Relaxed structures: P6422 TaSi2(10-10) on Pm-3m LaZn(110)

2 cells of TaSi2(10-10) on 3 of LaZn(110), with [0001] along [1-11]; the film is strained by −1.2% and −4.0% in the plane and +1.1% along its normal. The learned potential PET-MAD placed the film on the substrate, for up to three pairs of terminations. DFT then relaxed up to 6 Å on each side of the interface, with the rest of the substrate held and the rest of the film rigid, and the same atoms of each slab alone.

The interface (15 La, 36 Si, 18 Ta and 15 Zn atoms), relaxed in r2SCAN+rVV10:
84
Lattice="3.7364 5.2841 0 -7.4728 5.2841 0 0 0 38.4" pbc="T T F"
La -3.737 5.269 7.322
La -0.001 5.269 7.322
La -3.737 10.553 7.322
Zn -1.864 2.626 7.454
Zn -5.6 7.91 7.454
Zn -1.864 7.91 7.454
Zn -5.599 5.289 9.832
Zn -1.863 5.289 9.832
Zn 1.873 5.289 9.832
La -3.735 2.642 10.005
La 0.002 2.642 10.005
La -3.735 7.926 10.005
La 0 0 12.558
Zn -1.868 2.642 12.558
Zn 1.868 2.642 12.558
La -3.736 5.284 12.558
La 0 5.284 12.558
Zn -1.868 7.926 12.558
La -3.619 2.829 15.134
La -3.717 7.855 15.144
La -0.183 2.296 15.157
Zn 1.628 4.991 15.273
Zn -1.661 5.263 15.277
Zn -5.582 5.22 15.363
Zn 1.383 2.797 17.525
Zn -1.437 8.31 17.559
Zn -1.855 2.994 17.758
La 0.016 5.559 17.921
La -3.813 6.21 17.997
La -3.71 10.066 17.997
Ta -0.033 1.901 19.652
Ta -3.716 3.854 19.678
Si -5.194 8.139 20.096
Si -2.292 8.162 20.086
Si -1.726 5.238 20.279
Si 1.731 5.784 20.302
Si -5.615 5.519 20.498
Si -1.871 2.867 21.106
Ta 0.352 4.022 21.639
Ta -0.36 6.99 21.635
Ta -3.492 6.583 21.684
Ta -3.987 9.715 21.691
Si 0.055 1.574 22.421
Si -3.8 4.158 22.424
Si -1.649 5.306 23.08
Si 1.642 5.71 23.082
Si -5.316 7.972 23.065
Si -2.166 8.327 23.066
Ta -1.871 2.866 23.773
Ta -5.608 5.509 23.758
Si 0.359 3.955 24.377
Si -3.392 6.587 24.4
Si -0.366 7.06 24.376
Si -4.087 9.712 24.402
Si 0 1.552 25.072
Si -3.746 4.18 25.072
Ta -1.548 5.304 25.84
Ta 1.541 5.709 25.844
Ta -5.284 7.946 25.84
Ta -2.195 8.351 25.844
Si -1.871 2.867 26.607
Si -5.607 5.509 26.607
Si 0.274 3.974 27.251
Si -3.463 6.617 27.251
Si -0.283 7.038 27.251
Si -4.019 9.681 27.251
Ta -0.005 1.543 27.892
Ta -3.742 4.185 27.892
Si -1.493 5.233 28.541
Si 1.485 5.776 28.538
Si -5.23 7.875 28.541
Si -2.251 8.418 28.538
Si -1.871 2.863 29.359
Si -5.608 5.505 29.359
Ta 0.383 3.953 29.965
Ta -3.354 6.595 29.965
Ta -0.392 7.059 29.964
Ta -4.128 9.701 29.964
Si -0.002 1.54 30.704
Si -3.739 4.182 30.704
Si -1.541 5.003 31.225
Si 1.534 6.015 31.221
Si -5.277 7.645 31.225
Si -2.203 8.657 31.221

The strained slab of P6422 TaSi2(10-10) alone (36 Si and 18 Ta atoms), relaxed in r2SCAN+rVV10:
54
Lattice="3.7364 5.2841 0 -7.4728 5.2841 0 0 0 25.6" pbc="T T F"
Ta -0.012 1.551 7.048
Ta -3.753 4.202 7.048
Si -1.634 5.392 7.386
Si 1.606 5.646 7.385
Si -5.371 8.035 7.385
Si -2.13 8.287 7.385
Si -1.881 2.878 8.118
Si -5.618 5.52 8.137
Ta 0.285 3.998 8.91
Ta -3.449 6.641 8.91
Ta -0.313 7.043 8.909
Ta -4.052 9.684 8.91
Si -0.014 1.558 9.694
Si -3.749 4.199 9.694
Si -1.626 5.326 10.304
Si 1.598 5.715 10.305
Si -5.363 7.968 10.305
Si -2.137 8.356 10.305
Ta -1.882 2.878 11.013
Ta -5.618 5.52 11.012
Si 0.344 3.966 11.628
Si -3.392 6.608 11.628
Si -0.371 7.074 11.629
Si -4.108 9.716 11.629
Si -0.014 1.556 12.335
Si -3.751 4.199 12.335
Ta -1.558 5.317 13.087
Ta 1.531 5.721 13.091
Ta -5.295 7.959 13.087
Ta -2.206 8.363 13.091
Si -1.881 2.879 13.854
Si -5.618 5.521 13.854
Si 0.263 3.987 14.498
Si -3.473 6.629 14.498
Si -0.293 7.051 14.498
Si -4.03 9.693 14.498
Ta -0.015 1.556 15.139
Ta -3.752 4.198 15.139
Si -1.504 5.245 15.788
Si 1.475 5.788 15.786
Si -5.24 7.887 15.788
Si -2.261 8.431 15.786
Si -1.882 2.875 16.606
Si -5.618 5.517 16.606
Ta 0.372 3.965 17.212
Ta -3.364 6.607 17.212
Ta -0.402 7.072 17.211
Ta -4.138 9.714 17.211
Si -0.013 1.553 17.952
Si -3.749 4.195 17.952
Si -1.551 5.016 18.473
Si 1.523 6.028 18.469
Si -5.288 7.658 18.473
Si -2.213 8.67 18.469

The interface (15 La, 36 Si, 18 Ta and 15 Zn atoms), relaxed in r2SCAN+rVV10:
84
Lattice="3.7364 5.2841 0 -7.4728 5.2841 0 0 0 38.4" pbc="T T F"
La -3.737 5.269 7.17
La -0.001 5.269 7.17
La -3.737 10.553 7.17
Zn -1.864 2.626 7.302
Zn -5.6 7.91 7.302
Zn -1.864 7.91 7.302
Zn -5.599 5.289 9.68
Zn -1.863 5.289 9.68
Zn 1.873 5.289 9.68
La -3.735 2.642 9.853
La 0.002 2.642 9.853
La -3.735 7.926 9.853
La 0 0 12.406
Zn -1.868 2.642 12.406
Zn 1.868 2.642 12.406
La -3.736 5.284 12.406
La 0 5.284 12.406
Zn -1.868 7.926 12.406
La 0.027 2.713 15.015
Zn -1.95 5.312 15.017
Zn 1.897 5.346 15.021
Zn -5.471 5.399 15.011
La -3.62 8.026 15.098
La -0.043 7.956 15.089
Zn 1.819 2.714 17.694
Zn -1.749 2.824 17.718
La 0.055 0.123 17.789
La 0.058 5.408 17.796
Zn -1.804 8.04 17.913
La -3.685 5.401 17.993
Si -1.835 1.536 19.823
Si 1.955 3.972 19.813
Si -5.659 4.304 19.892
Si -1.703 6.495 19.896
Si -1.72 4.021 20.131
Si -5.638 6.774 20.13
Ta -3.89 2.912 21.159
Ta -3.466 7.886 21.164
Ta -0.181 0.264 21.281
Ta 0.3 5.245 21.28
Si -3.674 5.399 21.84
Si 0.062 2.755 21.861
Si -2.022 1.631 22.617
Si 2.144 3.882 22.621
Si -5.76 4.247 22.592
Si -1.589 6.552 22.592
Ta -1.811 4.088 23.26
Ta -5.539 6.711 23.265
Si -0.283 0.349 23.938
Si -4.016 2.992 23.918
Si 0.406 5.166 23.938
Si -3.332 7.807 23.919
Si 0.061 2.758 24.577
Si -3.675 5.399 24.573
Ta -2.13 1.638 25.376
Ta 2.254 3.876 25.373
Ta -5.866 4.28 25.376
Ta -1.482 6.518 25.373
Si -1.806 4.08 26.138
Si -5.542 6.723 26.138
Si -0.213 0.306 26.795
Si -3.95 2.948 26.795
Si 0.335 5.21 26.797
Si -3.401 7.852 26.797
Ta 0.061 2.758 27.418
Ta -3.676 5.4 27.418
Si -2.141 1.679 28.114
Si 2.267 3.831 28.116
Si -5.877 4.321 28.114
Si -1.469 6.473 28.116
Si -1.804 4.079 28.717
Si -5.54 6.721 28.717
Ta -0.247 0.317 29.504
Ta -3.984 2.959 29.504
Ta 0.373 5.198 29.508
Ta -3.363 7.84 29.508
Si 0.064 2.756 30.268
Si -3.673 5.398 30.268
Si -2.187 1.651 31.02
Si 2.318 3.869 31.025
Si -5.923 4.293 31.02
Si -1.418 6.511 31.025
Ta -1.804 4.082 31.345
Ta -5.54 6.724 31.345

The strained slab of P6422 TaSi2(10-10) alone (36 Si and 18 Ta atoms), relaxed in r2SCAN+rVV10:
54
Lattice="3.7364 5.2841 0 -7.4728 5.2841 0 0 0 25.6" pbc="T T F"
Si -1.744 1.88 7.034
Si 2.091 3.835 7.032
Si -5.48 4.523 7.035
Si -1.645 6.476 7.033
Si -1.696 4.18 7.606
Si -5.433 6.822 7.606
Ta -0.119 0.367 8.327
Ta -3.855 3.009 8.327
Ta 0.465 5.347 8.327
Ta -3.272 7.989 8.327
Si 0.172 2.857 8.985
Si -3.565 5.499 8.985
Si -1.936 1.735 9.729
Si 2.281 3.979 9.728
Si -5.672 4.377 9.729
Si -1.456 6.621 9.728
Ta -1.697 4.178 10.44
Ta -5.433 6.82 10.44
Si -0.181 0.455 11.045
Si -3.917 3.097 11.045
Si 0.523 5.26 11.045
Si -3.213 7.902 11.045
Si 0.17 2.857 11.733
Si -3.566 5.499 11.733
Ta -2.021 1.738 12.509
Ta 2.362 3.976 12.505
Ta -5.758 4.38 12.509
Ta -1.374 6.618 12.505
Si -1.697 4.18 13.271
Si -5.434 6.822 13.271
Si -0.105 0.405 13.928
Si -3.841 3.047 13.928
Si 0.443 5.31 13.929
Si -3.293 7.952 13.929
Ta 0.169 2.857 14.55
Ta -3.567 5.499 14.55
Si -2.033 1.779 15.246
Si 2.375 3.931 15.248
Si -5.769 4.421 15.246
Si -1.361 6.573 15.248
Si -1.695 4.178 15.849
Si -5.432 6.821 15.849
Ta -0.139 0.417 16.637
Ta -3.875 3.059 16.637
Ta 0.482 5.298 16.641
Ta -3.255 7.94 16.641
Si 0.172 2.856 17.401
Si -3.564 5.498 17.401
Si -2.078 1.751 18.153
Si 2.427 3.969 18.157
Si -5.815 4.393 18.153
Si -1.31 6.611 18.157
Ta -1.695 4.181 18.478
Ta -5.432 6.823 18.478
